Relaxed point defects in CuMgInTe3 (C2221)

Each is one defect in a periodic cell, named by the atoms that it adds and removes. Nearby atoms may have rearranged, and its site needn't be the most stable one. Unless it was free, the lattice is the bulk crystal's, which may come from another functional.

One Te vacancy (Cu12In12Mg12Te35), relaxed in HSE06:
71
Lattice="0 0 12.6425 -9.4731 -9.5119 0 9.4731 -9.5119 0" pbc="T T T"
Te 1.542 -15.914 0.049
Te 1.39 -9.512 0
Te 7.637 -9.512 0
Te -1.524 -6.451 0.11
Te 4.777 -6.41 0.09
In -3.18 -10.577 1.106
Mg -0.074 -14.213 1.597
In 3.124 -11.06 1.574
Cu 6.254 -7.966 1.618
Cu 0.03 -7.911 1.619
Mg -3.176 -4.761 1.554
Mg 3.203 -4.658 1.587
In -0.112 -1.526 1.595
Cu -6.803 -7.62 1.966
Te -4.731 -12.302 2.948
Te -1.718 -15.894 3.093
Te -1.417 -9.492 3.115
Te -4.826 -6.435 3.075
Te 1.554 -6.354 3.08
Te -7.864 -9.533 3.244
Te 4.855 -9.538 3.189
Te 1.492 -12.613 3.255
Te -1.708 -3.116 3.263
Mg -3.248 -14.077 4.589
Cu -6.268 -11.072 4.689
Cu -0.028 -11.049 4.727
In -3.151 -8.01 4.728
Mg -0.029 -4.783 4.749
In -0.096 -17.431 4.805
Mg 3.139 -14.287 4.76
Cu 6.241 -11.112 4.772
In 3.141 -7.942 4.754
Te -1.547 -12.586 6.226
Te 1.639 -3.082 6.2
Te 4.814 -12.704 6.323
Te -4.918 -9.512 6.321
Te 1.399 -9.512 6.321
Te 7.634 -9.512 6.321
Te 4.814 -6.32 6.32
Te 1.639 -15.941 6.442
Te -1.547 -6.437 6.416
In -0.096 -1.593 7.838
Mg -0.029 -14.241 7.893
In 3.141 -11.081 7.889
In -3.151 -11.013 7.915
Cu -0.028 -7.975 7.915
Cu 6.241 -7.912 7.87
Mg 3.139 -4.737 7.883
Cu -6.268 -7.951 7.953
Mg -3.248 -4.946 8.053
Te -1.708 -15.908 9.38
Te -7.864 -9.49 9.398
Te 1.492 -6.411 9.388
Te -1.417 -9.532 9.527
Te 4.855 -9.486 9.453
Te -1.718 -3.13 9.549
Te 1.554 -12.67 9.562
Te -4.826 -12.589 9.567
Te -4.731 -6.721 9.694
Cu -6.803 -11.404 10.677
In -0.112 -17.497 11.048
Cu 0.03 -11.112 11.023
Cu 6.254 -11.058 11.025
Mg -0.074 -4.811 11.045
Mg 3.203 -14.366 11.055
Mg -3.176 -14.263 11.089
In 3.124 -7.964 11.069
In -3.18 -8.447 11.537
Te -1.524 -12.573 12.532
Te 4.777 -12.613 12.553
Te 1.542 -3.11 12.593
